Relaxed structures: Fm-3m NbN(100) on Fm-3m Cu(100)

5 cells of NbN(100) on 8 of Cu(100), with [031] along [001]; the film is strained by +2.5% and +2.5% in the plane and −0.7% along its normal. The learned potential PET-MAD placed the film on the substrate, for up to three pairs of terminations. DFT then relaxed up to 6 Å on each side of the interface, with the rest of the substrate held and the rest of the film rigid, and the same atoms of each slab alone.

The interface (56 Cu, 30 N and 30 Nb atoms), relaxed in r2SCAN+rVV10:
116
Lattice="5.0479 5.0479 0 -5.0479 5.0479 0 0 0 38.4" pbc="T T F"
Cu 0 2.523 7.301
Cu -2.524 5.047 7.301
Cu 0 5.047 7.301
Cu 2.524 5.047 7.301
Cu -2.524 7.571 7.301
Cu 0 7.571 7.301
Cu 2.524 7.571 7.301
Cu 0 10.095 7.301
Cu 1.261 1.261 9.019
Cu -1.263 3.784 9.019
Cu 1.261 3.784 9.019
Cu 3.785 3.785 9.019
Cu -1.263 6.308 9.019
Cu 1.261 6.308 9.019
Cu 3.785 6.308 9.019
Cu 1.261 8.832 9.019
Cu 0.001 0.001 10.796
Cu -2.523 2.525 10.796
Cu 0.001 2.525 10.796
Cu 2.525 2.525 10.796
Cu -2.523 5.049 10.796
Cu 0.001 5.049 10.796
Cu 2.525 5.049 10.796
Cu 0.001 7.573 10.796
Cu -1.262 1.262 12.55
Cu 1.262 1.262 12.55
Cu -3.786 3.786 12.55
Cu -1.262 3.786 12.55
Cu 1.262 3.786 12.55
Cu 3.786 3.786 12.55
Cu -1.262 6.31 12.55
Cu 1.262 6.31 12.55
Cu 0.012 0.017 14.321
Cu -2.515 2.547 14.334
Cu -0.018 2.535 14.335
Cu -2.502 5.037 14.331
Cu -0.012 5.03 14.334
Cu 2.506 5.059 14.318
Cu -2.532 7.553 14.319
Cu 0.019 7.563 14.322
Cu -1.26 8.833 15.989
Cu -1.274 1.318 16.108
Cu -3.729 3.806 16.122
Cu 1.211 3.776 16.106
Cu -3.776 6.306 16.106
Cu -1.249 6.258 16.122
Cu 1.261 6.314 16.105
Cu -1.271 3.798 16.273
Cu 2.51 2.596 17.746
Cu 2.599 5.062 17.739
Cu -0.064 7.567 17.754
Cu 0.018 10.033 17.751
Cu -0.06 2.421 17.985
Cu 0.133 4.994 18.027
Cu 2.408 7.633 18.038
Cu -2.452 5.184 18.088
N -0.127 1.692 20.132
N 1.857 7.673 20.149
Nb 1.603 2.919 20.236
Nb -1.199 3.728 20.242
N 0.76 4.839 20.153
N -2.316 5.71 20.194
Nb 3.026 5.883 20.231
Nb -0.367 6.702 20.246
N 3.729 3.729 20.308
Nb -4.22 4.497 20.251
Nb -0.29 1.905 22.314
Nb 0.64 4.592 22.349
Nb 1.53 7.812 22.31
N 1.861 2.674 22.393
N -1.471 3.709 22.414
N -4.303 4.91 22.393
Nb -2.225 5.69 22.358
N 2.736 5.738 22.355
N -0.289 6.647 22.425
Nb -1.119 8.769 22.377
N -0.25 1.563 24.499
N 0.769 4.935 24.535
Nb 2.838 5.758 24.522
N 1.917 7.755 24.51
Nb 1.506 2.804 24.582
Nb -1.078 3.707 24.578
N 3.579 3.71 24.552
Nb -4.381 4.53 24.569
N -2.299 5.749 24.589
Nb -0.219 6.992 24.597
Nb -0.286 1.72 26.713
N 1.733 2.729 26.713
N -1.296 3.739 26.713
N -4.324 4.748 26.713
Nb 0.724 4.748 26.713
Nb -2.305 5.758 26.713
N 2.743 5.758 26.713
N -0.286 6.767 26.713
Nb 1.733 7.777 26.713
Nb -1.296 8.786 26.713
N -0.277 1.733 28.863
N 0.733 4.762 28.863
N -2.296 5.771 28.863
N 1.743 7.791 28.863
N -1.286 8.8 28.863
Nb 1.741 2.742 29.018
Nb -1.288 3.752 29.018
Nb -4.316 4.761 29.018
Nb 2.751 5.771 29.018
Nb -0.278 6.781 29.018
Nb -0.285 1.726 30.935
Nb 0.725 4.755 30.935
Nb -2.304 5.764 30.935
Nb 1.735 7.783 30.935
Nb -1.294 8.793 30.935
N 1.739 2.736 31.199
N -1.29 3.745 31.199
N -4.319 4.755 31.199
N 2.748 5.764 31.199
N -0.28 6.774 31.199

The strained slab of Fm-3m NbN(100) alone (30 N and 30 Nb atoms), relaxed in r2SCAN+rVV10:
60
Lattice="5.0479 5.0479 0 -5.0479 5.0479 0 0 0 25.6" pbc="T T F"
N -0.265 1.679 7.129
N 3.686 3.787 7.186
N 1.774 7.801 7.211
N 0.743 4.806 7.288
N -2.264 5.751 7.288
Nb 1.637 2.701 7.484
Nb -1.194 3.704 7.509
Nb -4.339 4.676 7.491
Nb 2.808 5.831 7.464
Nb -0.302 6.905 7.501
Nb -0.248 1.894 9.415
Nb -1.107 8.743 9.419
Nb 0.659 4.607 9.488
N 2.768 5.777 9.48
Nb -2.322 5.917 9.472
Nb 1.597 7.832 9.474
N 1.862 2.829 9.582
N -1.454 3.83 9.572
N -4.28 4.92 9.566
N -0.264 6.645 9.591
N -0.258 1.616 11.626
N 3.598 3.716 11.621
Nb -1.102 3.743 11.748
N 0.761 4.973 11.677
N -2.311 5.802 11.745
N 1.903 7.772 11.676
Nb 1.478 2.854 11.774
Nb -4.4 4.576 11.751
Nb 2.885 5.718 11.766
Nb -0.227 7.025 11.764
Nb -0.295 1.774 13.87
N 1.724 2.783 13.87
N -1.305 3.793 13.87
Nb 3.743 3.793 13.87
N -4.333 4.802 13.87
Nb 0.715 4.802 13.87
Nb -2.314 5.812 13.87
N 2.734 5.812 13.87
N -0.295 6.822 13.87
Nb 1.724 7.831 13.87
N -0.285 1.787 16.02
N 3.753 3.807 16.02
N 0.724 4.816 16.02
N -2.305 5.826 16.02
N 1.734 7.845 16.02
Nb 1.732 2.796 16.175
Nb -1.297 3.806 16.175
Nb -4.325 4.816 16.175
Nb 2.742 5.825 16.175
Nb -0.287 6.835 16.175
Nb -0.294 1.78 18.092
Nb 3.745 3.799 18.092
Nb 0.716 4.809 18.092
Nb -2.313 5.818 18.092
Nb 1.726 7.838 18.092
N 1.73 2.79 18.356
N -1.299 3.8 18.356
N -4.327 4.809 18.356
N 2.74 5.819 18.356
N -0.289 6.828 18.356
